Relaxed point defects in Ti2Ge3Si (C2221)

Each is one defect in a periodic cell, named by the atoms that it adds and removes. Nearby atoms may have rearranged, and its site needn't be the most stable one. Unless it was free, the lattice is the bulk crystal's, which may come from another functional.

As in place of one Ti atom (AsGe24Si8Ti15), relaxed in r2SCAN:
48
Lattice="4.9675 8.5258 0 4.9675 -8.5258 0 -4.9675 0 -8.7008" pbc="T T T"
Ge -1.136 -1.462 -8.691
As -3.781 -0.093 -8.019
Ti 0.009 -6.41 -6.55
Si 2.488 -4.983 -6.552
Ti 2.492 -2.15 -6.556
Ti 0.003 2.131 -6.564
Si 2.501 3.543 -6.551
Ge 0.005 -3.556 -6.544
Ti -2.477 -2.14 -6.541
Si 0.014 -0.715 -6.529
Ge 2.503 0.712 -6.54
Ge 0.006 4.968 -6.537
Ge -2.32 0.867 -6.387
Si 4.78 -0.905 -6.349
Ge 3.724 -5.672 -4.38
Ti 1.272 -4.253 -4.367
Ge 1.249 -1.394 -4.385
Ge 6.215 -1.408 -4.361
Ge 3.707 2.852 -4.409
Ti 1.264 4.261 -4.365
Ge 3.681 -2.831 -4.316
Ti -1.188 -0.013 -4.321
Ti 3.71 0.025 -4.31
Ge 1.2 1.41 -4.342
Ge 6.156 1.419 -4.32
Ge 3.704 5.687 -4.349
Ti 2.496 -6.381 -2.213
Ge 4.964 -4.956 -2.205
Si 2.496 -3.524 -2.2
Ti -0.012 -2.147 -2.22
Ti 4.959 -2.096 -2.198
Ge 7.449 -0.649 -2.198
Si 0.102 0.66 -2.155
Si 4.974 0.684 -2.192
Ti 2.508 2.187 -2.227
Ge 4.976 3.567 -2.205
Si 2.491 4.988 -2.201
Ge 2.387 -0.621 -2.104
Ge 6.232 -2.871 -0.064
Ge 8.618 -1.469 -0.051
Ge 3.841 1.485 -0.1
Ge 8.689 1.477 -0.076
Ge 6.245 5.566 -0.072
Ge 6.24 -5.596 -0.027
Ti 3.717 -4.248 -0.032
Ti 6.203 0.008 -0.017
Ge 6.263 2.858 -0.008
Ti 3.722 4.277 -0.026

As in place of one Ge atom (AsGe23Si8Ti16), relaxed in r2SCAN:
48
Lattice="4.9675 8.5258 0 4.9675 -8.5258 0 -4.9675 0 -8.7008" pbc="T T T"
Ge 1.269 -5.681 -8.662
Ti -1.259 -4.255 -8.7
Ge -1.212 -1.418 -8.673
Ge 3.754 -1.418 -8.673
Ti 1.227 0.004 -8.7
Ge 1.275 2.847 -8.682
Ge -2.452 0.683 -6.558
Si 2.497 -4.969 -6.53
Ge 0.004 -3.571 -6.522
Ti 2.483 -2.144 -6.528
Si 0.006 -0.724 -6.522
Si 4.965 -0.74 -6.534
Ge 2.488 0.693 -6.523
Ti 0.004 2.114 -6.53
Ti 4.978 2.109 -6.493
Si 2.476 3.553 -6.533
Ge 0.003 4.967 -6.529
Ti 2.486 6.381 -6.527
Ge 3.74 -5.651 -4.38
Ge 1.209 -1.431 -4.377
Ge 6.179 -1.445 -4.379
Ge 3.657 2.868 -4.377
Ti 1.256 4.259 -4.35
Ti 1.259 -4.303 -4.349
Ge 3.688 -2.839 -4.321
Ti -1.249 0.015 -4.35
Ti 3.764 0.014 -4.35
Ge 1.211 1.408 -4.322
As 6.186 1.402 -4.32
Ge 3.7 5.685 -4.323
Ti 2.475 -6.384 -2.205
Ge 4.974 -4.951 -2.165
Si 2.48 -3.55 -2.177
Ti -0.001 -2.112 -2.173
Ti 4.965 -2.111 -2.174
Ge 2.477 -0.7 -2.179
Ge 7.455 -0.719 -2.164
Si -0.007 0.716 -2.177
Si 4.943 0.707 -2.155
Ti 2.48 2.145 -2.172
Ge 4.954 3.579 -2.169
Si 2.48 4.988 -2.173
Ge 6.235 -2.841 -0.025
Ti 1.22 0.002 -0.003
Ge 3.758 1.439 -0.03
Ge 8.721 1.426 -0.027
Ti 3.707 4.266 0.001
Ge 6.241 5.686 -0.031

As in place of one Si atom (AsGe24Si7Ti16), relaxed in r2SCAN:
48
Lattice="4.9675 8.5258 0 4.9675 -8.5258 0 -4.9675 0 -8.7008" pbc="T T T"
Ge 1.271 -5.675 -8.675
Ge 3.747 -1.419 -8.669
Ti 1.223 0.001 -8.685
Ge 1.268 2.84 -8.672
Si 2.49 -4.979 -6.525
Ge 0 -3.617 -6.526
Ti -2.473 -2.14 -6.531
Ti 2.473 -2.14 -6.52
As 0 -0.728 -6.526
Si 4.967 -0.728 -6.526
Ge -2.543 0.74 -6.521
Ge 2.543 0.74 -6.53
Ti 0 2.097 -6.526
Ti 4.967 2.112 -6.526
Si 2.477 3.547 -6.527
Ge 0 4.949 -6.526
Ge 3.7 -5.686 -4.379
Ge 6.188 -1.419 -4.383
Ti -1.223 0.001 -4.366
Ge 3.696 2.851 -4.376
Ti 1.262 -4.261 -4.349
Ge 3.713 -2.855 -4.324
Ge 1.271 -1.447 -4.321
Ti 3.748 -0.002 -4.347
Ge 1.223 1.427 -4.32
Ge 6.169 1.429 -4.309
Ti 1.258 4.266 -4.349
Ge 3.694 5.668 -4.316
Ti 2.484 -6.374 -2.175
Ge 4.967 -4.955 -2.177
Si 2.484 -3.549 -2.175
Ti -0.007 -2.113 -2.171
Ti 4.974 -2.113 -2.179
Ge 2.484 -0.662 -2.175
Ge 7.451 -0.691 -2.175
Si -0.001 0.718 -2.184
Si 4.969 0.718 -2.166
Ti 2.484 2.15 -2.175
Ge 4.968 3.571 -2.173
Si 2.484 4.98 -2.175
Ti 3.705 -4.261 -0.001
Ge 6.241 -2.858 -0.035
Ge 3.697 -1.447 -0.029
Ti 1.22 -0.002 -0.004
Ge 3.744 1.427 -0.031
Ge 8.734 1.429 -0.042
Ti 3.71 4.266 -0.001
Ge 6.222 5.67 -0.026

P in place of one Ti atom (Ge24PSi8Ti15), relaxed in r2SCAN:
48
Lattice="4.9675 8.5258 0 4.9675 -8.5258 0 -4.9675 0 -8.7008" pbc="T T T"
P -3.797 -0.08 -7.874
Ti 0.017 -6.434 -6.56
Si 2.485 -4.984 -6.559
Ge 0.005 -3.559 -6.554
Ti -2.491 -2.112 -6.553
Ti 2.5 -2.142 -6.565
Ti -0.003 2.124 -6.569
Si 2.502 3.548 -6.558
Si 0.017 -0.721 -6.534
Ge 2.503 0.716 -6.541
Ge 0.009 4.968 -6.544
Si 4.787 -0.887 -6.351
Ge -2.327 0.845 -6.405
Ge 3.723 -5.672 -4.384
Ti 1.268 -4.253 -4.372
Ge 1.255 -1.393 -4.381
Ge 6.211 -1.411 -4.357
Ge 3.709 2.847 -4.415
Ti 1.265 4.258 -4.37
Ge 3.701 5.689 -4.361
Ge 3.679 -2.833 -4.32
Ti -1.188 -0.013 -4.322
Ti 3.703 0.019 -4.297
Ge 1.196 1.408 -4.339
Ge 6.16 1.417 -4.323
Ti 2.494 -6.381 -2.216
Ge 4.965 -4.951 -2.209
Si 2.495 -3.537 -2.206
Ti -0.013 -2.153 -2.228
Ti 4.96 -2.099 -2.2
Ge 7.448 -0.652 -2.198
Si 4.979 0.683 -2.192
Ti 2.506 2.188 -2.228
Ge 4.975 3.566 -2.209
Si 2.494 4.985 -2.208
Ge 2.372 -0.61 -2.06
Si 0.102 0.648 -2.135
Ge 6.239 -2.867 -0.069
Ge 8.649 -1.448 -0.054
Ge 3.827 1.476 -0.103
Ge 8.704 1.465 -0.086
Ge 6.252 5.601 -0.085
Ge 6.237 -5.618 -0.034
Ti 3.717 -4.25 -0.039
Ge 3.821 -1.453 0.001
Ti 6.206 0.007 -0.018
Ge 6.263 2.864 -0.011
Ti 3.723 4.279 -0.031

P in place of one Ge atom (Ge23PSi8Ti16), relaxed in r2SCAN:
48
Lattice="4.9675 8.5258 0 4.9675 -8.5258 0 -4.9675 0 -8.7008" pbc="T T T"
Ge 1.269 -5.678 -8.655
Ti -1.254 -4.246 -8.697
Ge -1.207 -1.407 -8.671
Ge 3.76 -1.412 -8.67
Ge 1.284 2.852 -8.685
Ti -1.256 4.271 -8.697
Si 2.505 -4.971 -6.53
Ge 0.01 -3.573 -6.514
Ti -2.476 -2.139 -6.525
Ti 2.489 -2.142 -6.528
Si 0.005 -0.716 -6.516
Si 4.975 -0.741 -6.534
Ge -2.475 0.707 -6.527
Ge 2.493 0.693 -6.521
Ti 0.011 2.114 -6.53
Si 2.486 3.554 -6.528
Ge 0.012 4.97 -6.528
Ti 5.006 2.098 -6.45
Ge 3.734 -5.659 -4.389
Ge 1.213 -1.437 -4.375
Ge 6.186 -1.418 -4.377
Ti 3.792 0.034 -4.354
Ge 3.67 2.865 -4.366
Ti 1.263 -4.339 -4.347
Ge 3.695 -2.836 -4.322
Ti -1.262 0.03 -4.342
Ge 1.215 1.412 -4.32
P 6.182 1.4 -4.306
Ti 1.261 4.261 -4.348
Ge 3.702 5.69 -4.319
Ti 2.458 -6.397 -2.242
Ge 4.972 -4.951 -2.167
Si 2.484 -3.552 -2.181
Ti 0.004 -2.108 -2.17
Ti 4.97 -2.105 -2.174
Ge 2.492 -0.692 -2.184
Ge 7.459 -0.723 -2.16
Si 0 0.716 -2.176
Si 4.988 0.739 -2.194
Ti 2.483 2.147 -2.169
Ge 4.954 3.582 -2.163
Si 2.481 4.991 -2.17
Ge 6.235 -2.838 -0.021
Ti 1.229 0.007 -0.001
Ti 6.198 0.008 0.001
Ge 3.763 1.428 -0.031
Ge 8.726 1.433 -0.024
Ge 6.252 5.691 -0.032

P in place of one Si atom (Ge24PSi7Ti16), relaxed in r2SCAN:
48
Lattice="4.9675 8.5258 0 4.9675 -8.5258 0 -4.9675 0 -8.7008" pbc="T T T"
Ge 1.267 -5.674 -8.677
Ge -1.24 -1.426 -8.697
Ge 3.748 -1.422 -8.669
Ge 1.266 2.836 -8.666
Ti 1.204 -0.015 -8.644
Si 2.487 -4.978 -6.527
Ge 0 -3.595 -6.526
Ti -2.453 -2.126 -6.525
Ti 2.453 -2.126 -6.526
P 0 -0.726 -6.526
Si 4.967 -0.727 -6.526
Ge -2.535 0.732 -6.531
Ge 2.535 0.732 -6.52
Ti 0 2.058 -6.526
Ti 4.967 2.112 -6.526
Si 2.481 3.548 -6.524
Ge 0 4.939 -6.526
Ge 3.701 -5.69 -4.385
Ti 1.262 -4.258 -4.35
Ge 1.24 -1.426 -4.354
Ge 6.187 -1.422 -4.382
Ti -1.204 -0.015 -4.407
Ge 3.701 2.851 -4.374
Ge 3.705 -2.85 -4.33
Ti 3.749 -0.004 -4.344
Ge 1.228 1.426 -4.317
Ge 6.173 1.427 -4.312
Ti 1.258 4.266 -4.347
Ge 3.697 5.664 -4.314
Ti 2.484 -6.367 -2.175
Ge 4.962 -4.955 -2.18
Si 2.484 -3.541 -2.175
Ti -0.004 -2.112 -2.173
Ti 4.972 -2.112 -2.178
Ge 2.484 -0.678 -2.175
Ge 7.451 -0.686 -2.175
Si -0.006 0.72 -2.189
Si 4.973 0.72 -2.161
Ti 2.484 2.15 -2.175
Ge 4.973 3.571 -2.171
Si 2.484 4.982 -2.175
Ti 3.705 -4.258 0
Ge 6.238 -2.862 -0.037
Ti 1.219 -0.004 -0.006
Ge 3.74 1.426 -0.034
Ge 8.729 1.427 -0.038
Ti 3.709 4.266 -0.003
Ge 6.23 5.675 -0.021

Bi in place of one Ti atom (BiGe24Si8Ti15), relaxed in r2SCAN:
48
Lattice="4.9675 8.5258 0 4.9675 -8.5258 0 -4.9675 0 -8.7008" pbc="T T T"
Ge -1.21 -1.408 -8.687
Ge 3.739 -1.414 -8.68
Ti 1.24 0.003 -8.694
Ge 1.299 2.81 -8.664
Ti -1.265 4.264 -8.697
Ge -2.336 0.579 -6.574
Si 2.342 3.683 -6.558
Si 2.626 -4.843 -6.493
Ge 0 -3.34 -6.526
Ti 2.488 -2.145 -6.521
Si 4.967 -0.949 -6.526
Si 0 -0.744 -6.526
Ge 2.336 0.579 -6.477
Ti 0 2.133 -6.526
Bi 4.967 2.119 -6.526
Ge 0 4.988 -6.526
Ti 2.48 6.381 -6.53
Ge 3.668 -5.716 -4.387
Ge 1.21 -1.408 -4.365
Ge 6.196 -1.414 -4.371
Ti -1.24 0.003 -4.357
Ti 1.265 4.264 -4.354
Ti 1.259 -4.235 -4.332
Ge 3.697 -2.851 -4.312
Ti 3.743 -0.028 -4.327
Ge 1.222 1.461 -4.33
Ge 3.684 5.681 -4.315
Ge 6.228 1.266 -4.162
Ge 3.653 2.978 -4.216
Ti 2.484 -6.343 -2.175
Ge 4.937 -4.977 -2.222
Si 2.484 -3.54 -2.175
Ti 4.975 -2.119 -2.177
Ge 2.484 -0.706 -2.175
Ge 7.451 -0.699 -2.175
Si 0.03 0.728 -2.229
Ti 2.484 2.103 -2.175
Si 2.484 4.953 -2.175
Ti 4.96 6.407 -2.173
Si 4.938 0.728 -2.121
Ge 4.998 3.549 -2.128
Ge 8.675 1.266 -0.188
Ge 6.282 -5.547 -0.134
Ti 3.708 -4.235 -0.018
Ge 6.251 -2.845 -0.036
Ti 1.224 -0.028 -0.023
Ge 3.746 1.461 -0.021
Ge 6.238 5.675 -0.039

Bi in place of one Ge atom (BiGe23Si8Ti16), relaxed in r2SCAN:
48
Lattice="4.9675 8.5258 0 4.9675 -8.5258 0 -4.9675 0 -8.7008" pbc="T T T"
Ge 1.28 -5.694 -8.669
Ge -1.218 -1.411 -8.676
Ge 3.792 -1.397 -8.684
Ti -3.735 0 -8.695
Ge 1.244 2.835 -8.695
Ti -1.251 4.257 -8.699
Si 2.574 -5.044 -6.505
Bi 0.005 -3.551 -6.524
Ti 2.531 -2.113 -6.535
Si 4.973 -0.728 -6.524
Si 0.006 -0.612 -6.524
Ge -2.486 0.704 -6.514
Ge 2.497 0.704 -6.533
Ti 0.006 2.125 -6.524
Ti 4.973 2.055 -6.524
Si 2.404 3.481 -6.542
Ge 0.005 4.978 -6.524
Ti 2.447 6.412 -6.513
Ge 3.734 -5.691 -4.353
Ge 1.229 -1.411 -4.371
Ge 6.154 -1.398 -4.363
Ti 3.746 0 -4.352
Ge 3.697 2.832 -4.378
Ti 1.319 -4.302 -4.283
Ge 3.699 -2.849 -4.32
Ti -1.217 0.007 -4.342
Ge 1.225 1.413 -4.319
Ge 6.185 1.414 -4.308
Ti 1.261 4.257 -4.348
Ge 3.587 5.761 -4.223
Ti 2.489 -6.361 -2.173
Ge 4.985 -4.948 -2.171
Si 2.488 -3.531 -2.173
Ti 0.015 -2.108 -2.172
Ti 4.962 -2.107 -2.175
Ge 2.489 -0.69 -2.173
Ge 7.456 -0.659 -2.173
Si 0.02 0.718 -2.175
Si 4.957 0.718 -2.171
Ti 2.489 2.146 -2.173
Ge 4.96 3.577 -2.176
Si 2.489 4.904 -2.174
Ti 3.659 -4.302 -0.064
Ge 6.36 -2.764 -0.125
Ti 6.195 0.007 -0.005
Ge 3.753 1.413 -0.027
Ge 8.728 1.415 -0.038
Ge 6.245 5.677 -0.026

Bi in place of one Si atom (BiGe24Si7Ti16), relaxed in r2SCAN:
48
Lattice="4.9675 8.5258 0 4.9675 -8.5258 0 -4.9675 0 -8.7008" pbc="T T T"
Ge 1.279 -5.674 -8.674
Ge 3.746 -1.408 -8.671
Ge 1.272 2.853 -8.686
Ti -1.259 4.266 -8.698
Ge 2.575 0.77 -6.551
Si 2.496 -4.984 -6.518
Ge 0 -3.682 -6.526
Ti 2.533 -2.182 -6.508
Bi 0 -0.728 -6.526
Si 4.967 -0.739 -6.526
Ge -2.575 0.77 -6.5
Ti 4.967 2.111 -6.526
Ti 0 2.197 -6.526
Si 2.471 3.542 -6.533
Ge 0 4.976 -6.526
Ti 2.435 6.344 -6.543
Ge 3.696 -5.673 -4.365
Ge 6.189 -1.408 -4.38
Ti 3.745 0.004 -4.351
Ge 3.688 2.852 -4.377
Ti 1.259 4.266 -4.353
Ti 1.26 -4.271 -4.346
Ge 3.737 -2.872 -4.306
Ti -1.281 0.05 -4.27
Ge 1.212 1.434 -4.325
Ge 6.15 1.433 -4.299
Ge 3.686 5.679 -4.319
Ge 1.356 -1.51 -4.245
Ti 2.484 -6.394 -2.175
Ge 4.983 -4.956 -2.17
Si 2.484 -3.58 -2.175
Ti 4.982 -2.118 -2.181
Ge 7.451 -0.71 -2.175
Ge 2.484 -0.61 -2.175
Si 0.012 0.712 -2.173
Si 4.955 0.712 -2.178
Ti 2.484 2.153 -2.175
Ge 4.952 3.57 -2.18
Si 2.484 4.974 -2.175
Ti 4.953 6.408 -2.17
Ge 3.611 -1.51 -0.106
Ti 6.249 0.05 -0.081
Ge 8.752 1.433 -0.051
Ti 3.708 -4.271 -0.005
Ge 6.249 -2.847 -0.032
Ti 1.222 0.004 0.001
Ge 3.756 1.434 -0.026
Ge 6.198 5.654 -0.044

Al in place of one Ti atom (AlGe24Si8Ti15), relaxed in r2SCAN:
48
Lattice="4.9675 8.5258 0 4.9675 -8.5258 0 -4.9675 0 -8.7008" pbc="T T T"
Ge 1.275 -5.667 -8.685
Ti -1.263 -4.264 -8.7
Ge -1.21 -1.42 -8.676
Ge 3.75 -1.407 -8.677
Ti -3.741 0.003 -8.697
Ti 1.236 0.007 -8.698
Ge 1.269 2.849 -8.678
Ti -1.269 4.256 -8.697
Si 2.537 -4.936 -6.513
Ge 0 -3.506 -6.526
Ti 2.486 -2.147 -6.529
Si 4.967 -0.797 -6.526
Si 0 -0.737 -6.526
Ge -2.421 0.655 -6.544
Ge 2.421 0.655 -6.507
Ti 0 2.125 -6.526
Al 4.967 2.085 -6.526
Si 2.431 3.59 -6.538
Ge 0 4.98 -6.526
Ti 2.482 6.378 -6.522
Ge 3.699 -5.677 -4.373
Ti 1.263 -4.264 -4.351
Ge 1.21 -1.42 -4.376
Ge 6.185 -1.407 -4.374
Ti -1.236 0.007 -4.353
Ti 3.741 0.003 -4.354
Ge 3.692 2.858 -4.366
Ti 1.269 4.256 -4.355
Ge 3.698 -2.841 -4.318
Ge 1.209 1.422 -4.315
Ge 6.195 1.4 -4.306
Ge 3.696 5.674 -4.32
Ti 2.484 -6.368 -2.175
Ge 4.974 -4.969 -2.174
Si 2.484 -3.558 -2.175
Ti -0.005 -2.114 -2.175
Ti 4.973 -2.114 -2.176
Ge 2.484 -0.685 -2.175
Ge 7.451 -0.688 -2.175
Si -0.008 0.731 -2.175
Si 4.976 0.731 -2.176
Ti 2.484 2.141 -2.175
Ge 4.961 3.556 -2.176
Si 2.484 4.967 -2.175
Ge 6.239 -2.852 -0.031
Ge 3.759 1.422 -0.036
Ge 8.707 1.4 -0.044
Ge 6.237 5.685 -0.032

Al in place of one Ge atom (AlGe23Si8Ti16), relaxed in r2SCAN:
48
Lattice="4.9675 8.5258 0 4.9675 -8.5258 0 -4.9675 0 -8.7008" pbc="T T T"
Ge 1.25 -5.668 -8.667
Ge -1.204 -1.454 -8.659
Ge 3.745 -1.428 -8.679
Ti -3.741 0.002 -8.698
Ge 1.285 2.846 -8.654
Ti -1.265 4.257 -8.693
Si 2.407 -4.922 -6.521
Al 0 -3.559 -6.526
Ti 2.508 -2.134 -6.527
Si 0 -0.737 -6.526
Si 4.967 -0.732 -6.526
Ge -2.48 0.694 -6.526
Ge 2.48 0.694 -6.525
Ti 0 2.109 -6.526
Ti 4.967 2.075 -6.526
Si 2.561 3.604 -6.53
Ge 0 4.939 -6.526
Ti 2.46 6.392 -6.525
Ge 3.682 -5.679 -4.398
Ge 1.204 -1.454 -4.392
Ge 6.19 -1.428 -4.372
Ti -1.222 0.004 -4.351
Ti 3.741 0.002 -4.353
Ge 3.718 2.858 -4.385
Ti 1.265 4.257 -4.358
Ti 1.272 -4.277 -4.297
Ge 3.707 -2.844 -4.321
Ge 1.219 1.427 -4.328
Ge 6.186 1.412 -4.318
Ge 3.727 5.668 -4.346
Ti 2.484 -6.366 -2.175
Ge 4.97 -4.956 -2.197
Si 2.484 -3.54 -2.175
Ti -0.003 -2.112 -2.174
Ti 4.971 -2.112 -2.177
Ge 2.484 -0.693 -2.175
Ge 7.451 -0.691 -2.175
Si 0.006 0.718 -2.18
Si 4.961 0.718 -2.17
Ti 2.484 2.152 -2.175
Ge 4.965 3.57 -2.154
Si 2.484 5 -2.175
Ti 3.695 -4.277 -0.053
Ge 6.208 -2.858 -0.005
Ti 6.189 0.004 0.001
Ge 3.748 1.427 -0.023
Ge 8.717 1.412 -0.032
Ge 6.228 5.681 -0.029

Al in place of one Si atom (AlGe24Si7Ti16), relaxed in r2SCAN:
48
Lattice="4.9675 8.5258 0 4.9675 -8.5258 0 -4.9675 0 -8.7008" pbc="T T T"
Ge 1.278 -5.688 -8.668
Ge -1.209 -1.423 -8.681
Ge 3.761 -1.416 -8.673
Ti -3.736 0.007 -8.693
Ge 1.276 2.852 -8.68
Ti -1.258 4.261 -8.696
Si 2.483 -4.976 -6.523
Ge 0 -3.568 -6.526
Ti 2.519 -2.165 -6.519
Al 0 -0.715 -6.526
Si 4.967 -0.701 -6.526
Ge -2.431 0.662 -6.517
Ge 2.431 0.662 -6.535
Ti 4.967 2.116 -6.526
Ti 0 2.184 -6.526
Si 2.485 3.549 -6.529
Ge 0 4.979 -6.526
Ti 2.448 6.36 -6.532
Ge 3.692 -5.674 -4.371
Ge 1.209 -1.423 -4.37
Ge 6.173 -1.416 -4.378
Ti 3.736 0.007 -4.358
Ge 3.69 2.837 -4.384
Ti 1.258 4.261 -4.355
Ti 1.253 -4.268 -4.35
Ge 3.692 -2.838 -4.313
Ti -1.25 0.022 -4.283
Ge 1.194 1.407 -4.332
Ge 6.188 1.416 -4.334
Ge 3.703 5.713 -4.338
Ge 4.977 -4.962 -2.169
Si 2.484 -3.561 -2.175
Ti -0.001 -2.122 -2.172
Ti 4.968 -2.122 -2.179
Ge 2.484 -0.701 -2.175
Ge 7.451 -0.711 -2.175
Si 0.005 0.711 -2.156
Si 4.962 0.711 -2.194
Ti 2.484 2.141 -2.175
Ti 7.451 2.129 -2.175
Ge 4.958 3.563 -2.181
Si 2.484 4.975 -2.175
Ti 6.217 0.022 -0.067
Ti 3.714 -4.268 0
Ge 6.232 -2.813 -0.012
Ge 3.773 1.407 -0.018
Ge 8.715 1.416 -0.016
Ge 6.243 5.688 -0.037

Cr in place of one Ti atom (CrGe24Si8Ti15, net moment 1.9 μB), relaxed in r2SCAN:
48
Lattice="4.9675 8.5258 0 4.9675 -8.5258 0 -4.9675 0 -8.7008" pbc="T T T"
Ge 1.269 -5.683 -8.674
Ge -1.192 -1.44 -8.658
Ge 3.746 -1.43 -8.687
Ge 1.273 2.851 -8.672
Si 4.979 -0.714 -6.554
Ge -2.495 0.697 -6.563
Si 2.483 -4.992 -6.527
Ge 0.004 -3.566 -6.524
Ti 2.494 -2.139 -6.531
Si -0.004 -0.707 -6.522
Ge 2.49 0.692 -6.524
Ti -0.009 2.11 -6.532
Ti 4.97 2.126 -6.522
Si 2.483 3.549 -6.524
Ge 0.001 4.97 -6.525
Ti 2.482 6.374 -6.524
Ge 3.696 -5.681 -4.379
Ti 1.259 -4.263 -4.35
Ge 1.218 -1.415 -4.374
Ge 6.175 -1.414 -4.383
Ti -1.227 -0.002 -4.352
Ge 3.695 2.84 -4.377
Ti 1.258 4.263 -4.35
Ge 3.696 -2.845 -4.322
Ti 3.74 0.002 -4.349
Ge 1.207 1.414 -4.318
Ge 6.186 1.415 -4.327
Ge 3.695 5.686 -4.323
Ti 2.494 -6.387 -2.17
Ge 4.969 -4.97 -2.176
Si 2.483 -3.534 -2.174
Ti 0.002 -2.126 -2.179
Ti 4.958 -2.11 -2.169
Ge 7.457 -0.692 -2.176
Si 4.963 0.707 -2.178
Ti 2.482 2.152 -2.177
Ge 4.971 3.566 -2.177
Si 2.483 4.977 -2.177
Ge 2.472 -0.697 -2.137
Si 0.011 0.714 -2.147
Ti 3.711 -4.262 -0.001
Ge 6.241 -2.851 -0.028
Cr 1.194 0 0
Ti 6.192 0 0
Ge 3.776 1.44 -0.043
Ge 8.713 1.43 -0.014
Ti 3.711 4.262 0.001
Ge 6.236 5.683 -0.027

Cr in place of one Ge atom (CrGe23Si8Ti16, net moment 3.2 μB), relaxed in r2SCAN:
48
Lattice="4.9675 8.5258 0 4.9675 -8.5258 0 -4.9675 0 -8.7008" pbc="T T T"
Ge 1.251 -5.663 -8.667
Ge -1.178 -1.468 -8.654
Ge 3.745 -1.431 -8.676
Ti -3.735 -0.002 -8.695
Ti 1.228 0.015 -8.696
Ti -1.259 4.256 -8.688
Ge 1.308 2.853 -8.632
Si 2.359 -4.879 -6.533
Cr 0.005 -3.509 -6.524
Ti 2.514 -2.126 -6.528
Si 0.005 -0.781 -6.524
Si 4.973 -0.728 -6.524
Ge -2.466 0.697 -6.529
Ge 2.477 0.697 -6.518
Ti 0.005 2.105 -6.524
Ti 4.973 2.074 -6.524
Si 2.618 3.646 -6.514
Ge 0.005 4.931 -6.524
Ti 2.464 6.399 -6.52
Ge 3.67 -5.673 -4.415
Ge 1.188 -1.468 -4.394
Ge 6.2 -1.431 -4.372
Ti -1.217 0.015 -4.352
Ti 3.745 -0.002 -4.353
Ge 3.727 2.863 -4.381
Ti 1.27 4.256 -4.36
Ti 1.274 -4.279 -4.27
Ge 3.711 -2.85 -4.325
Ge 1.219 1.435 -4.326
Ge 6.191 1.409 -4.317
Ge 3.747 5.66 -4.34
Ti 2.489 -6.354 -2.173
Ge 4.98 -4.958 -2.212
Si 2.489 -3.518 -2.173
Ti 0.003 -2.107 -2.156
Ti 4.975 -2.107 -2.191
Ge 2.489 -0.696 -2.173
Ge 7.456 -0.687 -2.173
Si 0.017 0.721 -2.18
Si 4.961 0.721 -2.167
Ti 2.489 2.149 -2.174
Si 2.489 5.012 -2.173
Ge 4.965 3.568 -2.135
Ti 3.704 -4.279 -0.077
Ge 6.198 -2.866 -0.006
Ge 3.759 1.436 -0.021
Ge 8.722 1.409 -0.029
Ge 6.234 5.675 -0.021

Cr in place of one Si atom (CrGe24Si7Ti16, net moment 3.1 μB), relaxed in r2SCAN:
48
Lattice="4.9675 8.5258 0 4.9675 -8.5258 0 -4.9675 0 -8.7008" pbc="T T T"
Ge 1.274 -5.691 -8.667
Ti -1.253 -4.275 -8.699
Ge -1.19 -1.414 -8.691
Ge 3.763 -1.408 -8.667
Ti -3.738 0.014 -8.688
Ge 3.732 1.411 -8.7
Ge 1.277 2.858 -8.679
Ti -1.26 4.269 -8.696
Si 2.477 -4.976 -6.526
Ge 0 -3.523 -6.526
Ti 2.519 -2.164 -6.516
Cr 0 -0.767 -6.526
Si 4.967 -0.689 -6.526
Ge -2.376 0.626 -6.529
Ge 2.376 0.626 -6.522
Ti 4.967 2.122 -6.526
Ti 0 2.189 -6.526
Si 2.491 3.55 -6.526
Ge 0 4.983 -6.526
Ti 2.449 6.362 -6.535
Ge 3.69 -5.668 -4.373
Ti 1.253 -4.275 -4.352
Ge 1.19 -1.414 -4.361
Ge 6.172 -1.408 -4.384
Ti 3.738 0.014 -4.363
Ge 6.203 1.411 -4.351
Ge 3.694 2.834 -4.385
Ti 1.26 4.269 -4.355
Ge 3.683 -2.83 -4.315
Ti -1.245 0.029 -4.256
Ge 1.189 1.406 -4.329
Ge 3.72 5.724 -4.339
Ge 4.981 -4.964 -2.168
Si 2.484 -3.565 -2.175
Ti 4.97 -2.128 -2.197
Ge 2.484 -0.706 -2.175
Ge 7.451 -0.731 -2.175
Si 4.957 0.714 -2.212
Ti 2.484 2.145 -2.175
Ti 7.451 2.118 -2.175
Ge 4.954 3.561 -2.183
Si 2.484 4.975 -2.175
Ti 4.965 6.398 -2.154
Si 0.011 0.714 -2.139
Ti 6.213 0.029 -0.094
Ge 6.215 -2.802 -0.011
Ge 3.778 1.406 -0.022
Ge 6.252 5.696 -0.036
